Relaxed structures: Pm-3m TmTl(111) on Fm-3m Au(111)

4 cells of TmTl(111) on 13 of Au(111), with [1-10] along [3-41]; the film is strained by +0.0% and +0.0% in the plane and +0.3% along its normal. The learned potential PET-MAD placed the film on the substrate, for up to three pairs of terminations. DFT then relaxed up to 6 Å on each side of the interface, with the rest of the substrate held and the rest of the film rigid, and the same atoms of each slab alone.

The interface (65 Au, 24 Tl and 24 Tm atoms), relaxed in r2SCAN+rVV10:
113
Lattice="-2.9074 10.0714 0 -7.2684 -7.5535 0 0 0 38.4" pbc="T T F"
Au -7.267 -5.878 7.186
Au -5.813 -3.36 7.186
Au -7.267 -0.842 7.186
Au -4.359 -0.842 7.186
Au -1.452 -0.842 7.186
Au -8.721 1.676 7.186
Au -5.813 1.676 7.186
Au -2.906 1.676 7.186
Au -7.267 4.194 7.186
Au -4.359 4.194 7.186
Au -1.452 4.194 7.186
Au -5.813 6.711 7.186
Au -2.906 6.711 7.186
Au -5.814 -5.04 9.614
Au -7.268 -2.522 9.614
Au -4.361 -2.522 9.614
Au -8.722 -0.004 9.614
Au -5.814 -0.004 9.614
Au -2.907 -0.004 9.614
Au -7.268 2.514 9.614
Au -4.361 2.514 9.614
Au -1.454 2.514 9.614
Au -5.814 5.032 9.614
Au -2.907 5.032 9.614
Au -4.361 7.549 9.614
Au -2.907 10.067 9.614
Au -7.268 -4.196 11.985
Au -4.361 -4.196 11.985
Au -8.722 -1.679 11.985
Au -5.815 -1.679 11.985
Au -2.907 -1.679 11.985
Au -7.268 0.839 11.985
Au -4.361 0.839 11.985
Au -1.454 0.839 11.985
Au -8.722 3.357 11.985
Au -5.815 3.357 11.985
Au -2.907 3.357 11.985
Au -4.361 5.875 11.985
Au -2.907 8.393 11.985
Au -4.447 -0.922 14.231
Au -1.404 -0.786 14.288
Au -8.626 1.77 14.277
Au -1.431 4.165 14.325
Au -5.763 6.644 14.252
Au -2.853 6.683 14.282
Au -5.896 -3.476 14.36
Au -7.238 -0.886 14.419
Au -2.952 1.708 14.389
Au -7.186 -5.936 14.497
Au -5.8 1.663 14.544
Au -4.345 4.149 14.583
Au -7.194 4.179 14.571
Au -4.349 -2.754 16.497
Au -3.155 -0.189 16.472
Au -8.743 0.269 16.53
Au -4.335 7.557 16.503
Au -1.344 2.596 16.696
Au -2.389 5.103 16.744
Au -5.984 -0.09 16.943
Au -0.128 -0.012 17.009
Au -5.773 4.89 17.005
Tm -5.72 -5.27 17.088
Tm -4.38 2.425 17.091
Au -7.331 2.239 18.253
Au -6.132 -2.619 18.502
Au -2.268 0.972 18.722
Au -3.868 6.084 18.764
Tm -3.062 -1.917 18.906
Tm -8.248 -0.723 19.02
Tl -1.612 3.729 19.608
Tl -5.199 0.317 19.919
Tl -6.621 5.089 19.899
Tl -3.031 9.224 19.915
Tm -7.409 2.275 21.081
Tm -6.004 -2.862 21.208
Tm -2.379 1.03 21.393
Tm -3.759 5.978 21.409
Tl -6.708 -5.745 22.147
Tl -4.541 3.093 22.231
Tl -3.07 -1.967 22.253
Tl -8.108 -0.683 22.263
Tm -5.271 0.137 23.319
Tm -1.578 3.894 23.302
Tm -6.761 5.137 23.293
Tm -3.022 8.967 23.312
Tl -5.971 -2.809 24.465
Tl -2.337 0.968 24.465
Tl -7.425 2.227 24.465
Tl -3.791 6.003 24.465
Tm -6.698 -5.747 25.538
Tm -3.064 -1.97 25.538
Tm -8.152 -0.711 25.538
Tm -4.518 3.066 25.538
Tl -5.245 0.13 26.684
Tl -1.611 3.907 26.684
Tl -6.698 5.166 26.684
Tl -3.064 8.943 26.684
Tm -5.976 -2.81 27.74
Tm -2.342 0.967 27.74
Tm -7.43 2.225 27.74
Tm -3.796 6.002 27.74
Tl -6.704 -5.746 29.108
Tl -3.07 -1.969 29.108
Tl -8.158 -0.71 29.108
Tl -4.524 3.066 29.108
Tm -5.248 0.129 30.006
Tm -1.614 3.906 30.006
Tm -6.702 5.164 30.006
Tm -3.068 8.941 30.006
Tl -5.973 -2.805 30.97
Tl -2.339 0.971 30.97
Tl -7.426 2.23 30.97
Tl -3.792 6.007 30.97

The strained slab of Pm-3m TmTl(111) alone (24 Tl and 24 Tm atoms), relaxed in r2SCAN+rVV10:
48
Lattice="-2.9074 10.0714 0 -7.2684 -7.5535 0 0 0 25.6" pbc="T T F"
Tm -6.655 -5.882 7.078
Tm -3.019 -2.104 7.079
Tm -8.109 -0.845 7.079
Tm -4.474 2.931 7.077
Tl -5.202 -0.008 7.485
Tl -1.567 3.769 7.484
Tl -6.655 5.028 7.485
Tl -3.021 8.805 7.493
Tm -5.927 -2.945 8.872
Tm -2.293 0.835 8.874
Tm -7.38 2.094 8.873
Tm -3.748 5.868 8.872
Tl -6.651 -5.869 10.105
Tl -3.018 -2.094 10.105
Tl -8.104 -0.835 10.105
Tl -4.47 2.943 10.104
Tm -5.196 0.005 11.106
Tm -1.562 3.783 11.107
Tm -6.651 5.042 11.107
Tm -3.016 8.818 11.106
Tl -5.919 -2.919 12.203
Tl -2.285 0.857 12.203
Tl -7.373 2.116 12.203
Tl -3.739 5.893 12.203
Tm -6.646 -5.857 13.276
Tm -3.012 -2.08 13.276
Tm -8.1 -0.821 13.276
Tm -4.466 2.956 13.276
Tl -5.193 0.02 14.422
Tl -1.558 3.797 14.422
Tl -6.646 5.056 14.422
Tl -3.012 8.832 14.422
Tm -5.924 -2.92 15.478
Tm -2.29 0.856 15.478
Tm -7.378 2.115 15.478
Tm -3.744 5.892 15.478
Tl -6.652 -5.856 16.845
Tl -3.018 -2.079 16.845
Tl -8.106 -0.82 16.845
Tl -4.472 2.956 16.845
Tm -5.196 0.019 17.744
Tm -1.562 3.795 17.744
Tm -6.65 5.054 17.744
Tm -3.016 8.831 17.744
Tl -5.921 -2.916 18.708
Tl -2.287 0.861 18.708
Tl -7.374 2.12 18.708
Tl -3.74 5.897 18.708

The interface (65 Au, 24 Tl and 24 Tm atoms), relaxed in r2SCAN+rVV10:
113
Lattice="-2.9074 10.0714 0 -7.2684 -7.5535 0 0 0 38.4" pbc="T T F"
Au -7.267 -5.878 7.45
Au -5.813 -3.36 7.45
Au -7.267 -0.842 7.45
Au -4.359 -0.842 7.45
Au -1.452 -0.842 7.45
Au -8.721 1.676 7.45
Au -5.813 1.676 7.45
Au -2.906 1.676 7.45
Au -7.267 4.194 7.45
Au -4.359 4.194 7.45
Au -1.452 4.194 7.45
Au -5.813 6.711 7.45
Au -2.906 6.711 7.45
Au -5.814 -5.04 9.878
Au -7.268 -2.522 9.878
Au -4.361 -2.522 9.878
Au -8.722 -0.004 9.878
Au -5.814 -0.004 9.878
Au -2.907 -0.004 9.878
Au -7.268 2.514 9.878
Au -4.361 2.514 9.878
Au -1.454 2.514 9.878
Au -5.814 5.032 9.878
Au -2.907 5.032 9.878
Au -4.361 7.549 9.878
Au -2.907 10.067 9.878
Au -7.268 -4.196 12.249
Au -4.361 -4.196 12.249
Au -8.722 -1.679 12.249
Au -5.815 -1.679 12.249
Au -2.907 -1.679 12.249
Au -7.268 0.839 12.249
Au -4.361 0.839 12.249
Au -1.454 0.839 12.249
Au -8.722 3.357 12.249
Au -5.815 3.357 12.249
Au -2.907 3.357 12.249
Au -4.361 5.875 12.249
Au -2.907 8.393 12.249
Au -7.239 -5.844 14.633
Au -5.782 -3.363 14.635
Au -7.255 -0.851 14.602
Au -4.32 -0.873 14.625
Au -1.435 -0.812 14.607
Au -8.706 1.667 14.601
Au -5.774 1.652 14.604
Au -2.891 1.669 14.635
Au -7.269 4.203 14.636
Au -4.389 4.18 14.629
Au -1.476 4.176 14.602
Au -5.798 6.692 14.647
Au -2.896 6.718 14.597
Au -7.19 2.432 16.948
Au -7.208 -7.492 16.993
Au -7.349 -2.548 16.953
Au -5.758 -0.075 16.985
Au -2.961 5.056 16.974
Au -4.298 7.66 16.971
Au -8.692 -0.002 17.128
Au -2.886 -0.025 17.107
Au -4.371 2.533 17.098
Au -1.423 2.54 17.113
Au -5.806 -4.933 17.191
Au -4.252 -2.56 17.161
Au -5.88 4.977 17.169
Tl -6.084 -1.653 19.332
Tl -8.589 3.08 19.341
Tl -4.186 6.129 19.335
Tm -5.972 1.432 19.414
Tl -2.893 1.708 19.444
Tm -1.565 4.483 19.426
Tm -1.161 -0.85 19.452
Tm -4.351 -4.209 19.69
Tl -8.71 0.009 21.008
Tl -7.281 -5.09 21.269
Tl -3.678 -1.206 21.279
Tl -4.998 3.776 21.265
Tm -6.567 -2.113 22.235
Tm -7.991 2.9 22.239
Tm -4.332 6.723 22.237
Tm -2.903 1.662 22.348
Tl -4.349 -4.2 23.289
Tl -0.688 -0.437 23.297
Tl -5.848 0.817 23.27
Tl -2.175 4.646 23.291
Tm -7.27 -5.048 24.415
Tm -3.636 -1.271 24.415
Tm -8.724 -0.012 24.415
Tm -5.09 3.764 24.415
Tl -6.543 -2.111 25.489
Tl -2.909 1.666 25.489
Tl -7.997 2.925 25.489
Tl -4.363 6.702 25.489
Tm -4.364 -4.213 26.64
Tm -0.73 -0.436 26.64
Tm -5.817 0.823 26.64
Tm -2.183 4.6 26.64
Tl -7.272 -5.05 27.657
Tl -3.638 -1.273 27.657
Tl -8.726 -0.014 27.657
Tl -5.091 3.763 27.657
Tm -6.545 -2.114 28.856
Tm -2.911 1.663 28.856
Tm -7.998 2.922 28.856
Tm -4.364 6.699 28.856
Tl -4.362 -4.21 30.247
Tl -0.728 -0.433 30.247
Tl -5.816 0.826 30.247
Tl -2.182 4.603 30.247
Tm -7.27 -5.049 30.78
Tm -3.636 -1.273 30.78
Tm -8.724 -0.014 30.78
Tm -5.09 3.763 30.78

The strained slab of Pm-3m TmTl(111) alone (24 Tl and 24 Tm atoms), relaxed in r2SCAN+rVV10:
48
Lattice="-2.9074 10.0714 0 -7.2684 -7.5535 0 0 0 25.6" pbc="T T F"
Tl -6.522 -2.082 7.059
Tl -2.889 1.694 7.058
Tl -7.978 2.953 7.058
Tl -4.343 6.728 7.059
Tm -4.348 -4.202 8.157
Tm -0.714 -0.426 8.157
Tm -5.801 0.836 8.156
Tm -2.166 4.611 8.155
Tl -7.256 -5.045 8.936
Tl -3.623 -1.267 8.936
Tl -8.709 -0.008 8.936
Tl -5.075 3.77 8.936
Tm -6.527 -2.099 10.244
Tm -2.892 1.679 10.244
Tm -7.979 2.937 10.243
Tm -4.345 6.714 10.244
Tl -4.344 -4.195 11.32
Tl -0.71 -0.418 11.32
Tl -5.798 0.84 11.32
Tl -2.164 4.617 11.32
Tm -7.251 -5.036 12.337
Tm -3.616 -1.259 12.337
Tm -8.704 0 12.337
Tm -5.07 3.777 12.337
Tl -6.524 -2.098 13.411
Tl -2.89 1.679 13.411
Tl -7.978 2.938 13.411
Tl -4.343 6.714 13.411
Tm -4.344 -4.2 14.563
Tm -0.71 -0.424 14.563
Tm -5.798 0.835 14.563
Tm -2.163 4.612 14.563
Tl -7.252 -5.037 15.58
Tl -3.618 -1.26 15.58
Tl -8.706 -0.001 15.58
Tl -5.072 3.775 15.58
Tm -6.525 -2.101 16.779
Tm -2.891 1.675 16.779
Tm -7.979 2.934 16.779
Tm -4.345 6.711 16.779
Tl -4.343 -4.197 18.17
Tl -0.708 -0.42 18.17
Tl -5.796 0.839 18.17
Tl -2.162 4.615 18.17
Tm -7.25 -5.037 18.702
Tm -3.616 -1.26 18.702
Tm -8.704 -0.001 18.702
Tm -5.07 3.775 18.702
